Relaxed structures from a DFT study of the 180° domain wall on (11-20) in wurtzite Zn0.917Mg0.083O

They can include metastable forms and reference structures, such as a clean host or a free molecule. Learned potentials proposed many of the starting structures, and made any amorphous part.

The alloy with the wall at one place (Mg10O120Zn110), relaxed in r2SCAN+rVV10:
240
Lattice="10.375 0 0.0002 0 11.1846 -0.0016 -0.0016 2.7923 24.3671" pbc="T T T"
Mg 7.403 10.513 0.85
O 2.775 3.074 0.867
Zn 4.809 3.09 0.876
O 7.962 3.073 0.858
Zn 9.991 3.092 0.871
O 0.184 4.938 0.858
Zn 2.213 4.921 0.872
O 5.368 4.94 0.857
Zn 7.403 4.926 0.861
O 2.773 8.676 0.861
Zn 4.805 8.696 0.863
O 7.966 8.667 0.852
Zn 9.991 8.671 0.868
O 0.144 10.536 0.856
Zn 2.177 10.516 0.881
O 5.41 10.53 0.878
Zn 7.363 7.725 2.441
Zn 9.932 0.285 2.473
O 0.197 2.139 2.469
Zn 2.167 2.133 2.464
O 5.382 2.132 2.471
Zn 7.36 2.141 2.468
O 2.791 5.87 2.472
Zn 4.763 5.872 2.461
O 7.979 5.865 2.468
Zn 9.951 5.878 2.453
O 0.205 7.735 2.468
Zn 2.179 7.733 2.463
O 5.386 7.734 2.462
O 2.806 11.461 2.462
Mg 4.768 11.462 2.457
O 7.961 11.458 2.461
O 2.786 3.076 4.079
Zn 4.759 3.09 4.073
O 7.975 3.082 4.079
Zn 9.946 3.07 4.084
O 0.181 4.941 4.079
Zn 2.155 4.937 4.084
O 5.404 4.943 4.074
Mg 7.367 4.939 4.077
O 2.793 8.667 4.081
Zn 4.772 8.663 4.085
O 7.974 8.66 4.072
Zn 9.946 8.669 4.08
O 0.196 10.532 4.078
Zn 2.168 10.53 4.077
O 5.376 10.535 4.074
Zn 7.349 10.525 4.086
O 0.198 2.142 5.696
Zn 2.172 2.142 5.696
O 5.384 2.146 5.686
Zn 7.359 2.139 5.686
O 2.785 5.871 5.693
Zn 4.761 5.865 5.68
O 7.975 5.867 5.687
Zn 9.947 5.878 5.702
O 0.194 7.74 5.694
Zn 2.168 7.74 5.698
O 5.378 7.735 5.703
Zn 7.353 7.728 5.688
O 2.789 11.461 5.694
Zn 4.767 11.465 5.695
O 7.981 11.462 5.692
Zn 9.953 11.462 5.694
O 2.792 3.077 7.308
Zn 4.768 3.08 7.299
O 7.977 3.076 7.303
Zn 9.95 3.076 7.308
O 0.194 4.941 7.312
Zn 2.167 4.943 7.315
O 5.378 4.946 7.309
Zn 7.353 4.942 7.302
O 2.809 8.666 7.309
Mg 4.775 8.676 7.311
O 7.962 8.67 7.305
Zn 9.936 8.668 7.307
O 0.194 10.528 7.309
Zn 2.166 10.522 7.308
O 5.381 10.533 7.309
Zn 7.353 10.544 7.308
O 0.2 2.146 8.921
Zn 2.172 2.14 8.918
Zn 7.354 2.146 8.917
O 5.383 2.152 8.922
O 2.811 5.87 8.922
Mg 4.777 5.868 8.928
O 7.958 5.868 8.929
Zn 9.931 5.872 8.921
O 0.191 7.732 8.916
Zn 2.162 7.726 8.911
O 5.372 7.73 8.913
Zn 7.345 7.743 8.927
O 2.79 11.46 8.921
Zn 4.764 11.476 8.916
O 7.98 11.469 8.921
Zn 9.952 11.469 8.919
O 2.793 3.076 10.534
Zn 4.767 3.078 10.55
O 7.984 3.069 10.535
Zn 9.956 3.072 10.542
O 0.198 4.935 10.527
Zn 2.169 4.939 10.531
O 5.384 4.938 10.537
O 2.789 8.661 10.532
Zn 4.765 8.662 10.537
O 7.976 8.667 10.538
Zn 9.946 8.676 10.526
O 0.203 10.531 10.53
Zn 2.176 10.526 10.54
O 5.385 10.527 10.529
Zn 7.36 10.527 10.531
Zn 7.358 4.924 10.56
O 0.182 2.137 12.143
Zn 2.212 2.123 12.13
O 5.37 2.136 12.143
Zn 7.4 2.118 12.133
O 2.769 5.873 12.139
Zn 4.799 5.888 12.135
O 7.963 5.876 12.144
Zn 9.989 5.878 12.127
O 0.156 7.737 12.139
Zn 2.194 7.718 12.129
O 5.398 7.729 12.133
Mg 7.392 7.721 12.138
O 2.778 11.46 12.142
Zn 4.807 11.473 12.13
O 7.961 11.456 12.139
Zn 9.993 11.47 12.134
O 7.436 3.074 13.849
O 10.036 4.939 13.85
O 2.248 8.665 13.848
O 7.449 8.663 13.849
Zn 0.223 3.093 13.862
O 2.254 3.071 13.851
Zn 5.407 3.09 13.859
Zn 2.81 4.921 13.859
O 4.84 4.937 13.852
Zn 8.004 4.92 13.854
Zn 0.214 8.684 13.858
Zn 5.415 8.681 13.857
Zn 2.82 10.514 13.866
O 4.849 10.527 13.853
Zn 8.007 10.508 13.863
O 10.037 10.536 13.858
Zn 0.258 5.88 15.445
Zn 8.047 7.732 15.449
Zn 2.861 2.129 15.45
O 4.831 2.135 15.458
O 10.017 2.142 15.458
Zn 8.046 2.153 15.452
O 2.233 5.874 15.457
Zn 5.449 5.871 15.45
O 7.422 5.87 15.456
Zn 2.857 7.735 15.453
O 4.83 7.734 15.456
O 10.02 7.741 15.467
Mg 0.254 11.475 15.453
O 2.216 11.461 15.458
Zn 5.463 11.462 15.452
O 7.436 11.468 15.462
Zn 0.262 3.088 17.066
O 2.236 3.071 17.065
Zn 5.453 3.076 17.07
O 7.424 3.077 17.071
Zn 2.856 4.934 17.067
O 4.828 4.938 17.067
Zn 8.046 4.941 17.074
O 10.019 4.949 17.071
Mg 0.254 8.665 17.081
O 2.22 8.665 17.067
Zn 5.466 8.661 17.071
O 7.441 8.663 17.077
Zn 2.869 10.522 17.063
O 4.84 10.527 17.068
Zn 8.058 10.532 17.081
O 10.03 10.526 17.058
O 4.828 2.144 18.681
Zn 8.047 2.143 18.683
O 10.02 2.143 18.678
Zn 0.263 5.871 18.694
O 2.238 5.869 18.682
Zn 5.447 5.867 18.68
O 7.424 5.869 18.688
Zn 2.87 7.732 18.667
O 4.841 7.738 18.688
Zn 8.053 7.731 18.704
O 10.025 7.736 18.689
Zn 0.259 11.459 18.675
O 2.236 11.46 18.676
Zn 5.451 11.468 18.686
O 7.427 11.463 18.689
Zn 2.854 13.324 18.678
Zn 0.268 3.072 20.292
O 2.24 3.069 20.298
Zn 5.447 3.08 20.291
O 7.421 3.074 20.293
Zn 2.866 4.93 20.287
O 4.837 4.946 20.308
Zn 8.048 4.936 20.304
O 10.02 4.936 20.305
Zn 0.281 8.661 20.3
O 2.257 8.663 20.296
Mg 5.439 8.675 20.3
O 7.404 8.665 20.303
Zn 2.861 10.539 20.292
O 4.833 10.532 20.296
Zn 8.053 10.518 20.299
O 10.024 10.524 20.294
Zn 0.28 5.869 21.917
O 2.253 5.865 21.913
Mg 5.437 5.866 21.932
O 7.399 5.871 21.908
Zn 2.869 7.732 21.923
O 4.84 7.725 21.903
Zn 8.05 7.723 21.908
O 10.021 7.726 21.908
Zn 0.261 11.462 21.912
O 2.234 11.464 21.909
Zn 5.446 11.47 21.911
O 7.421 11.46 21.909
Zn 2.856 13.324 21.921
O 4.829 13.331 21.914
Zn 8.038 13.325 21.908
O 10.013 13.32 21.902
Zn 0.214 3.088 23.499
O 2.239 3.064 23.524
Zn 5.418 3.08 23.523
O 7.456 3.071 23.515
Zn 2.816 4.907 23.52
O 4.846 4.925 23.525
Zn 8.01 4.921 23.494
O 10.038 4.939 23.515
Zn 0.226 8.676 23.506
O 2.255 8.663 23.521
Zn 5.401 8.68 23.505
O 7.437 8.658 23.51
Zn 2.812 10.514 23.509
O 4.842 10.531 23.514
Zn 8.004 10.503 23.507
O 10.037 10.522 23.511

The alloy with the wall at one place (Mg10O120Zn110), relaxed in r2SCAN+rVV10:
240
Lattice="10.375 0 -0.0003 0 11.1846 -0.0017 -0.0028 2.7922 24.3667" pbc="T T T"
O 0.18 4.946 0.848
O 2.772 3.081 0.851
Zn 4.802 3.09 0.864
O 7.958 3.073 0.855
Zn 9.989 3.101 0.862
Zn 2.209 4.928 0.862
O 5.364 4.936 0.861
Zn 7.398 4.921 0.857
O 2.78 8.668 0.852
Zn 4.807 8.689 0.868
O 7.945 8.67 0.852
Zn 9.986 8.684 0.852
O 0.173 10.532 0.857
Zn 2.204 10.511 0.856
O 5.36 10.539 0.859
Zn 7.39 10.521 0.876
Zn 9.951 5.882 2.446
Zn 2.162 7.732 2.446
O 2.772 0.285 2.461
Zn 4.745 0.283 2.458
O 7.997 0.284 2.466
Mg 9.96 0.293 2.453
O 0.194 2.147 2.458
O 5.379 2.139 2.463
Zn 7.35 2.135 2.455
Zn 2.165 2.156 2.454
O 2.79 5.875 2.462
Zn 4.762 5.877 2.456
O 7.977 5.878 2.457
O 0.19 7.745 2.461
O 5.381 7.737 2.467
Zn 7.355 7.744 2.462
O 2.786 3.08 4.075
Zn 4.758 3.082 4.072
O 7.976 3.078 4.068
Zn 9.95 3.09 4.068
Zn 2.164 4.944 4.079
O 5.382 4.942 4.071
Zn 7.355 4.94 4.068
O 0.191 4.953 4.073
O 2.767 8.665 4.076
Zn 4.743 8.665 4.077
O 7.994 8.671 4.075
Mg 9.959 8.668 4.081
O 0.181 10.53 4.06
Zn 2.153 10.536 4.083
O 5.371 10.531 4.072
Zn 7.342 10.527 4.068
O 0.192 2.147 5.682
Zn 2.165 2.145 5.688
O 5.382 2.148 5.682
Zn 7.356 2.145 5.68
O 2.787 5.871 5.694
Zn 4.765 5.871 5.684
O 7.971 5.874 5.684
Zn 9.947 5.874 5.696
O 0.187 7.739 5.691
Zn 2.158 7.733 5.705
O 5.369 7.742 5.692
Zn 7.341 7.738 5.672
O 2.785 11.465 5.691
Zn 4.761 11.472 5.689
O 7.975 11.466 5.68
Zn 9.952 11.463 5.678
O 2.786 3.075 7.302
Zn 4.761 3.083 7.292
O 7.975 3.075 7.295
Zn 9.947 3.075 7.297
O 0.19 4.94 7.308
Zn 2.161 4.938 7.308
O 5.374 4.947 7.31
Zn 7.346 4.935 7.29
O 2.805 8.667 7.306
Mg 4.77 8.679 7.303
O 7.957 8.669 7.299
Zn 9.931 8.664 7.304
O 0.187 10.53 7.299
Zn 2.158 10.522 7.3
O 5.379 10.534 7.298
Zn 7.352 10.544 7.296
O 0.197 2.139 8.912
Zn 2.171 2.138 8.919
O 5.384 2.149 8.909
Zn 7.359 2.148 8.916
O 2.806 5.871 8.917
Mg 4.77 5.868 8.933
O 7.963 5.872 8.912
Zn 9.936 5.873 8.922
O 0.19 7.731 8.914
Zn 2.16 7.727 8.913
O 5.372 7.726 8.903
Zn 7.344 7.737 8.924
O 2.791 11.463 8.91
Zn 4.767 11.475 8.912
O 7.976 11.468 8.915
Zn 9.948 11.463 8.918
O 2.771 3.075 10.52
Zn 4.805 3.087 10.516
O 7.954 3.069 10.524
Zn 9.986 3.088 10.507
O 0.17 4.936 10.521
Zn 2.198 4.922 10.506
O 5.365 4.936 10.525
Zn 7.397 4.915 10.517
O 2.768 8.663 10.517
Zn 4.803 8.676 10.504
O 7.961 8.665 10.52
Zn 9.991 8.683 10.515
O 0.182 10.53 10.519
Zn 2.212 10.512 10.508
O 5.36 10.526 10.511
Zn 7.395 10.512 10.515
Zn 2.824 2.12 12.233
O 4.862 2.143 12.235
Mg 8.018 2.127 12.236
O 10.011 2.139 12.235
Zn 0.207 5.883 12.243
O 2.237 5.869 12.228
Zn 5.41 5.88 12.248
O 7.443 5.865 12.238
Zn 2.806 7.715 12.236
O 4.838 7.728 12.225
Zn 7.995 7.718 12.238
O 10.028 7.733 12.232
Zn 0.223 11.481 12.24
O 2.25 11.462 12.229
Zn 5.403 11.47 12.23
O 7.435 11.468 12.225
Zn 0.275 3.072 13.827
O 2.247 3.071 13.837
Mg 5.435 3.075 13.843
O 7.395 3.065 13.827
Zn 2.85 4.944 13.828
O 4.821 4.928 13.84
Zn 8.036 4.915 13.847
O 10.012 4.929 13.842
Zn 0.258 8.665 13.837
O 2.23 8.664 13.837
Zn 5.446 8.671 13.817
O 7.416 8.658 13.843
Zn 2.847 10.525 13.83
O 4.819 10.528 13.834
Zn 8.028 10.519 13.815
O 10.007 10.526 13.835
O 4.828 2.138 15.449
Zn 8.035 2.143 15.441
O 10.01 2.143 15.443
O 2.23 5.871 15.448
Zn 5.447 5.868 15.447
Zn 2.863 7.73 15.448
O 4.836 7.737 15.445
O 9.992 7.734 15.448
Zn 0.25 11.463 15.45
O 2.224 11.456 15.447
O 7.421 11.455 15.445
Zn 2.856 2.129 15.461
Zn 0.259 5.878 15.452
O 7.42 5.874 15.451
Mg 8.029 7.731 15.453
Zn 5.445 11.455 15.455
Zn 0.251 3.074 17.059
O 2.224 3.073 17.061
Zn 5.438 3.07 17.07
O 7.416 3.067 17.063
Zn 2.849 4.935 17.06
O 4.821 4.936 17.06
Zn 8.031 4.931 17.062
O 10.008 4.937 17.062
Zn 0.259 8.661 17.056
O 2.231 8.66 17.058
Zn 5.446 8.668 17.066
O 7.422 8.663 17.061
Zn 2.853 10.522 17.055
O 4.826 10.533 17.071
Zn 8.039 10.532 17.071
O 10.014 10.528 17.065
O 4.821 2.141 18.682
Zn 2.848 2.151 18.679
Zn 0.252 5.869 18.678
O 2.226 5.866 18.675
Zn 5.442 5.874 18.67
O 7.417 5.873 18.676
Zn 2.855 7.726 18.669
O 4.827 7.739 18.684
Zn 8.037 7.744 18.688
O 10.012 7.734 18.676
Zn 0.269 11.459 18.677
O 2.244 11.461 18.676
Mg 5.431 11.47 18.681
O 7.396 11.461 18.678
Zn 8.043 13.315 18.675
O 10.014 13.321 18.673
Zn 0.252 3.073 20.29
O 2.225 3.073 20.294
Zn 5.441 3.087 20.286
O 7.415 3.072 20.286
Zn 2.848 4.936 20.289
O 4.82 4.946 20.291
Zn 8.035 4.934 20.286
O 10.008 4.936 20.291
Zn 0.268 8.664 20.287
O 2.242 8.659 20.292
Mg 5.433 8.661 20.302
O 7.399 8.664 20.298
Zn 2.86 10.527 20.295
O 4.831 10.522 20.281
Zn 8.043 10.527 20.283
O 10.017 10.527 20.288
Zn 0.248 5.866 21.912
O 2.22 5.864 21.905
Zn 5.439 5.868 21.919
O 7.412 5.865 21.903
Zn 2.846 7.72 21.919
O 4.817 7.727 21.905
Zn 8.036 7.728 21.912
O 10.011 7.729 21.899
Zn 0.256 11.458 21.912
O 2.228 11.459 21.908
Zn 5.443 11.464 21.893
O 7.417 11.456 21.904
Zn 2.847 13.322 21.909
O 4.819 13.324 21.899
Zn 8.027 13.316 21.902
O 10.003 13.318 21.899
Zn 0.209 3.076 23.501
O 2.241 3.068 23.508
Zn 5.403 3.082 23.502
O 7.431 3.066 23.512
Zn 2.804 4.914 23.503
O 4.834 4.928 23.513
Zn 7.995 4.914 23.5
O 10.025 4.929 23.513
Zn 0.219 8.686 23.496
O 2.246 8.67 23.511
Zn 5.403 8.662 23.506
O 7.433 8.664 23.513
Zn 2.831 10.51 23.499
O 4.866 10.527 23.514
Mg 7.995 10.514 23.509
O 9.99 10.522 23.498

The alloy with the wall at one place (Mg10O120Zn110), relaxed in r2SCAN+rVV10:
240
Lattice="10.375 0 0 0 11.1846 0 -0.0036 2.7885 24.3671" pbc="T T T"
O 0.18 4.947 0.847
O 2.771 3.082 0.851
Zn 4.801 3.09 0.865
O 7.957 3.073 0.855
Zn 9.989 3.102 0.863
Zn 2.209 4.928 0.862
O 5.363 4.937 0.861
Zn 7.397 4.921 0.857
O 2.78 8.668 0.851
Zn 4.807 8.69 0.87
O 7.944 8.67 0.851
Zn 9.985 8.684 0.852
O 0.172 10.533 0.858
Zn 2.203 10.511 0.857
O 5.36 10.54 0.86
Zn 7.39 10.521 0.877
Zn 9.951 5.883 2.446
Zn 2.161 7.732 2.446
O 2.77 0.285 2.46
Zn 4.744 0.284 2.459
O 7.997 0.284 2.466
Mg 9.96 0.294 2.453
O 0.193 2.147 2.458
O 5.379 2.14 2.463
Zn 7.35 2.135 2.455
Zn 2.164 2.157 2.454
O 2.788 5.875 2.463
Zn 4.761 5.877 2.456
O 7.977 5.878 2.457
O 0.188 7.746 2.461
O 5.381 7.737 2.468
Zn 7.355 7.744 2.461
O 2.785 3.08 4.074
Zn 4.757 3.083 4.074
O 7.975 3.078 4.069
Zn 9.949 3.091 4.069
Zn 2.163 4.944 4.08
O 5.382 4.944 4.072
Zn 7.354 4.94 4.068
O 0.19 4.953 4.072
O 2.767 8.666 4.075
Zn 4.743 8.665 4.078
O 7.993 8.67 4.074
Mg 9.958 8.669 4.082
O 0.18 10.531 4.06
Zn 2.152 10.536 4.083
O 5.37 10.531 4.072
Zn 7.341 10.527 4.069
O 0.191 2.149 5.683
Zn 2.163 2.143 5.685
O 5.382 2.148 5.681
Zn 7.355 2.142 5.679
O 2.786 5.871 5.693
Zn 4.764 5.873 5.683
O 7.971 5.873 5.684
Zn 9.946 5.877 5.694
O 0.187 7.74 5.689
Zn 2.158 7.733 5.701
O 5.367 7.745 5.696
Zn 7.338 7.736 5.669
O 2.785 11.465 5.691
Zn 4.76 11.473 5.688
O 7.974 11.464 5.681
Zn 9.951 11.466 5.676
O 2.789 3.078 7.298
Zn 4.764 3.083 7.295
O 7.978 3.076 7.295
Zn 9.95 3.075 7.306
O 0.193 4.938 7.305
Zn 2.165 4.938 7.314
O 5.376 4.943 7.304
Zn 7.347 4.931 7.292
O 2.807 8.669 7.304
Mg 4.771 8.679 7.312
O 7.962 8.671 7.294
Zn 9.937 8.665 7.309
O 0.19 10.527 7.296
Zn 2.161 10.522 7.306
O 5.381 10.531 7.297
Zn 7.354 10.544 7.303
O 0.179 2.142 8.907
Zn 2.209 2.125 8.894
O 5.362 2.149 8.902
Zn 7.394 2.136 8.898
O 2.8 5.874 8.905
Mg 4.798 5.879 8.917
O 7.935 5.863 8.909
Zn 9.969 5.883 8.9
O 0.168 7.728 8.908
Zn 2.192 7.713 8.889
O 5.361 7.727 8.897
Zn 7.388 7.721 8.895
O 2.77 11.462 8.904
Zn 4.803 11.487 8.891
O 7.957 11.469 8.909
Zn 9.986 11.479 8.896
Zn 0.223 3.087 10.631
O 2.251 3.075 10.616
Zn 5.403 3.086 10.627
O 7.436 3.065 10.624
Zn 2.813 4.923 10.629
O 4.847 4.936 10.626
Zn 7.989 4.914 10.63
O 10.022 4.934 10.617
Zn 0.21 8.681 10.628
O 2.239 8.662 10.613
Zn 5.402 8.672 10.61
O 7.436 8.662 10.617
Zn 2.807 10.509 10.62
O 4.837 10.523 10.607
Zn 7.994 10.509 10.626
O 10.027 10.53 10.615
Zn 2.865 2.131 12.206
O 4.838 2.137 12.234
Mg 8.038 2.135 12.22
O 9.998 2.14 12.226
Zn 0.247 5.87 12.219
O 2.221 5.87 12.224
Zn 5.443 5.868 12.231
O 7.419 5.864 12.234
Zn 2.845 7.731 12.213
O 4.818 7.73 12.217
Zn 8.031 7.729 12.218
O 10.007 7.73 12.227
Zn 0.258 11.467 12.216
O 2.23 11.461 12.219
Zn 5.445 11.453 12.205
O 7.419 11.468 12.22
Zn 0.279 3.07 13.832
O 2.251 3.067 13.832
Mg 5.435 3.072 13.849
O 7.398 3.06 13.824
Zn 2.854 4.942 13.837
O 4.824 4.928 13.842
O 10.015 4.93 13.838
Zn 0.261 8.664 13.843
O 2.232 8.662 13.834
Zn 5.449 8.671 13.823
O 7.419 8.656 13.842
Zn 2.851 10.526 13.834
O 4.823 10.531 13.832
Zn 8.032 10.518 13.826
O 10.01 10.528 13.832
Zn 8.039 4.913 13.852
Zn 8.035 2.143 15.441
O 10.011 2.142 15.444
Zn 0.258 5.875 15.448
O 2.23 5.872 15.449
Zn 5.447 5.865 15.447
Zn 2.863 7.732 15.445
O 4.836 7.736 15.445
O 9.992 7.732 15.448
Zn 0.251 11.46 15.447
O 2.225 11.457 15.446
O 7.421 11.456 15.447
Zn 2.856 2.131 15.457
O 4.828 2.137 15.453
O 7.421 5.872 15.451
Mg 8.029 7.731 15.452
Zn 5.443 11.453 15.454
Zn 0.252 3.073 17.059
O 2.225 3.073 17.061
Zn 5.439 3.071 17.072
O 7.416 3.067 17.064
Zn 2.848 4.936 17.061
O 4.821 4.936 17.063
Zn 8.033 4.931 17.063
O 10.009 4.937 17.062
Zn 0.259 8.661 17.056
O 2.231 8.66 17.058
Zn 5.446 8.667 17.067
O 7.422 8.662 17.061
Zn 2.854 10.522 17.055
O 4.826 10.532 17.073
Zn 8.038 10.531 17.073
O 10.014 10.528 17.065
O 4.821 2.141 18.683
O 10.014 2.136 18.675
Zn 2.849 2.152 18.678
Zn 0.252 5.868 18.677
O 2.226 5.866 18.676
Zn 5.442 5.874 18.671
O 7.417 5.872 18.677
Zn 2.855 7.726 18.669
O 4.827 7.739 18.685
Zn 8.037 7.744 18.689
O 10.012 7.734 18.677
Zn 0.269 11.459 18.676
O 2.244 11.461 18.676
Mg 5.43 11.47 18.681
O 7.396 11.461 18.678
Zn 8.043 13.315 18.677
Zn 0.253 3.073 20.289
O 2.225 3.073 20.294
Zn 5.441 3.087 20.287
O 7.415 3.072 20.287
Zn 2.849 4.936 20.29
O 4.821 4.946 20.292
Zn 8.036 4.934 20.287
O 10.008 4.936 20.291
Zn 0.268 8.664 20.287
O 2.243 8.659 20.292
Mg 5.433 8.661 20.302
O 7.399 8.665 20.299
Zn 2.86 10.528 20.295
O 4.831 10.522 20.282
Zn 8.044 10.527 20.283
O 10.017 10.527 20.288
Zn 0.248 5.866 21.912
O 2.221 5.864 21.905
Zn 5.439 5.868 21.92
O 7.413 5.866 21.903
Zn 2.846 7.72 21.919
O 4.817 7.728 21.905
Zn 8.037 7.729 21.912
O 10.011 7.73 21.899
Zn 0.256 11.458 21.912
O 2.228 11.459 21.908
Zn 5.443 11.464 21.893
O 7.417 11.456 21.903
Zn 2.847 13.322 21.909
O 4.819 13.325 21.9
Zn 8.027 13.316 21.903
O 10.004 13.318 21.899
Zn 0.208 3.077 23.501
O 2.241 3.068 23.508
Zn 5.403 3.083 23.502
O 7.431 3.065 23.512
Zn 2.804 4.914 23.503
O 4.834 4.928 23.513
Zn 7.995 4.914 23.501
O 10.025 4.93 23.513
Zn 0.22 8.687 23.495
O 2.247 8.671 23.511
Zn 5.403 8.662 23.507
O 7.433 8.664 23.513
Zn 2.833 10.511 23.498
O 4.868 10.528 23.515
Mg 7.994 10.514 23.509
O 9.989 10.522 23.498

The alloy with the wall at one place (Mg10O120Zn110), relaxed in r2SCAN+rVV10:
240
Lattice="10.375 0 0 0 11.1846 0 -0.0036 2.7885 24.3671" pbc="T T T"
O 2.777 3.08 0.857
Zn 4.806 3.089 0.87
O 7.963 3.072 0.86
Zn 9.993 3.102 0.869
O 0.186 4.947 0.853
Zn 2.214 4.927 0.868
O 5.368 4.936 0.865
Zn 7.402 4.92 0.862
O 2.785 8.666 0.856
Zn 4.812 8.689 0.875
O 7.948 8.67 0.857
Zn 9.988 8.684 0.858
O 0.177 10.531 0.864
Zn 2.208 10.509 0.863
O 5.365 10.539 0.864
Zn 7.395 10.52 0.883
O 2.775 0.284 2.466
Zn 4.748 0.283 2.464
O 8.002 0.283 2.472
Mg 9.964 0.293 2.459
O 0.197 2.146 2.463
O 5.384 2.139 2.469
Zn 7.354 2.134 2.46
Zn 2.168 2.155 2.459
O 2.794 5.874 2.468
Zn 4.767 5.877 2.461
O 7.981 5.877 2.462
Zn 9.955 5.882 2.451
O 0.193 7.745 2.466
Zn 2.165 7.731 2.451
O 5.386 7.737 2.473
Zn 7.36 7.744 2.468
O 2.79 3.079 4.079
Zn 4.762 3.081 4.079
O 7.98 3.077 4.073
Zn 9.953 3.09 4.074
Zn 2.168 4.943 4.084
O 5.387 4.942 4.076
Zn 7.36 4.939 4.073
O 0.196 4.952 4.077
O 2.77 8.665 4.08
Zn 4.746 8.665 4.083
O 7.998 8.67 4.081
Mg 9.963 8.668 4.087
O 0.185 10.53 4.065
Zn 2.156 10.535 4.088
O 5.375 10.53 4.077
Zn 7.347 10.526 4.074
O 0.196 2.146 5.686
Zn 2.169 2.145 5.692
O 5.387 2.147 5.688
Zn 7.361 2.144 5.686
O 2.791 5.871 5.698
Zn 4.769 5.87 5.689
O 7.977 5.874 5.689
Zn 9.951 5.874 5.701
O 0.191 7.739 5.696
Zn 2.163 7.733 5.71
O 5.373 7.742 5.698
Zn 7.345 7.737 5.677
O 2.789 11.465 5.696
Zn 4.764 11.471 5.694
O 7.979 11.464 5.686
Zn 9.956 11.462 5.683
O 2.791 3.076 7.305
Zn 4.767 3.082 7.3
O 7.979 3.075 7.301
Zn 9.952 3.073 7.304
O 0.194 4.938 7.312
Zn 2.167 4.941 7.316
O 5.379 4.946 7.313
Zn 7.351 4.936 7.296
O 2.809 8.668 7.311
Mg 4.775 8.678 7.31
O 7.96 8.669 7.305
Zn 9.936 8.662 7.312
O 0.19 10.528 7.304
Zn 2.163 10.523 7.308
O 5.383 10.533 7.303
Zn 7.356 10.546 7.305
O 0.199 2.142 8.919
Zn 2.172 2.138 8.915
O 5.384 2.153 8.919
Zn 7.359 2.15 8.917
O 2.81 5.869 8.922
Mg 4.775 5.866 8.933
O 7.961 5.868 8.921
Zn 9.934 5.872 8.921
O 0.191 7.732 8.922
Zn 2.162 7.725 8.912
O 5.371 7.727 8.91
Zn 7.342 7.736 8.924
O 2.793 11.461 8.917
Zn 4.769 11.475 8.911
O 7.976 11.466 8.925
Zn 9.947 11.464 8.916
O 2.791 3.074 10.532
O 7.979 3.071 10.538
Zn 9.948 3.08 10.528
O 0.196 4.939 10.531
Zn 2.168 4.939 10.532
O 5.384 4.933 10.539
Zn 7.358 4.929 10.547
O 2.793 8.664 10.527
Zn 4.771 8.665 10.53
O 7.981 8.662 10.534
Zn 9.953 8.665 10.543
O 0.202 10.526 10.527
Zn 2.174 10.522 10.531
O 5.386 10.528 10.525
Zn 7.362 10.523 10.545
Zn 4.766 3.068 10.554
O 0.155 2.144 12.147
Zn 2.187 2.12 12.118
O 5.398 2.135 12.142
Mg 7.397 2.122 12.135
O 2.772 5.868 12.137
Zn 4.808 5.881 12.143
Zn 9.991 5.884 12.135
O 0.183 7.731 12.143
Zn 2.213 7.716 12.126
O 5.366 7.732 12.135
Zn 7.398 7.715 12.136
O 2.768 11.464 12.134
Zn 4.796 11.486 12.117
O 7.965 11.463 12.139
Zn 9.993 11.465 12.129
O 7.963 5.864 12.151
O 2.274 3.064 13.844
O 2.256 8.664 13.848
Zn 5.407 8.692 13.847
O 4.839 10.537 13.843
Zn 7.999 10.504 13.847
Zn 0.241 3.091 13.87
Mg 5.41 3.081 13.858
O 7.408 3.069 13.851
Zn 2.812 4.927 13.858
O 4.84 4.926 13.852
Zn 8.007 4.903 13.874
O 10.037 4.933 13.855
Zn 0.229 8.676 13.867
O 7.436 8.659 13.855
Zn 2.811 10.515 13.854
O 10.035 10.523 13.851
Zn 8.037 2.142 15.446
Zn 5.449 5.866 15.441
Zn 2.867 7.729 15.446
Zn 2.86 2.128 15.46
O 4.829 2.136 15.458
O 10.011 2.14 15.457
Zn 0.261 5.88 15.455
O 2.231 5.873 15.457
O 7.423 5.875 15.459
O 4.84 7.734 15.453
Mg 8.031 7.73 15.452
O 9.993 7.732 15.458
Zn 0.253 11.463 15.451
O 2.227 11.458 15.456
Zn 5.445 11.456 15.455
O 7.423 11.458 15.454
Zn 0.258 3.076 17.073
O 2.23 3.073 17.066
Zn 5.444 3.072 17.075
O 7.42 3.067 17.072
Zn 2.856 4.934 17.069
O 4.827 4.939 17.065
Zn 8.037 4.93 17.07
O 10.012 4.938 17.069
Zn 0.265 8.664 17.065
O 2.236 8.659 17.063
Zn 5.452 8.668 17.073
O 7.428 8.662 17.065
Zn 2.861 10.519 17.062
O 4.832 10.532 17.078
Zn 8.043 10.529 17.079
O 10.018 10.529 17.072
O 4.827 2.142 18.687
Zn 2.855 2.151 18.683
Zn 0.257 5.869 18.684
O 2.231 5.866 18.681
Zn 5.447 5.874 18.674
O 7.422 5.873 18.682
Zn 2.861 7.726 18.674
O 4.833 7.739 18.69
Zn 8.042 7.744 18.693
O 10.018 7.734 18.683
Zn 0.275 11.459 18.683
O 2.25 11.461 18.681
Mg 5.435 11.471 18.686
O 7.401 11.46 18.683
Zn 8.047 13.315 18.684
O 10.019 13.32 18.684
Zn 0.259 3.074 20.297
O 2.231 3.073 20.299
Zn 5.447 3.087 20.291
O 7.42 3.072 20.294
Zn 2.854 4.936 20.296
O 4.826 4.947 20.296
Zn 8.041 4.935 20.292
O 10.013 4.936 20.297
Zn 0.274 8.664 20.293
O 2.249 8.659 20.298
Mg 5.438 8.661 20.307
O 7.404 8.665 20.304
Zn 2.866 10.527 20.301
O 4.837 10.522 20.287
Zn 8.049 10.527 20.288
O 10.022 10.527 20.294
Zn 0.254 5.866 21.918
O 2.227 5.864 21.911
Zn 5.444 5.868 21.925
O 7.418 5.866 21.909
Zn 2.852 7.72 21.924
O 4.824 7.728 21.91
Zn 8.042 7.729 21.918
O 10.017 7.73 21.905
Zn 0.262 11.458 21.918
O 2.234 11.458 21.913
Zn 5.449 11.464 21.898
O 7.423 11.456 21.908
Zn 2.853 13.322 21.914
O 4.824 13.325 21.904
Zn 8.033 13.316 21.909
O 10.009 13.318 21.907
Zn 0.214 3.077 23.509
O 2.246 3.067 23.515
Zn 5.409 3.082 23.507
O 7.437 3.065 23.518
Zn 2.81 4.913 23.508
O 4.84 4.928 23.519
Zn 8 4.913 23.506
O 10.03 4.93 23.519
Zn 0.225 8.688 23.501
O 2.252 8.67 23.517
Zn 5.408 8.663 23.512
O 7.438 8.664 23.517
Zn 2.839 10.51 23.503
O 4.875 10.529 23.519
Mg 7.998 10.514 23.515
O 9.993 10.522 23.504
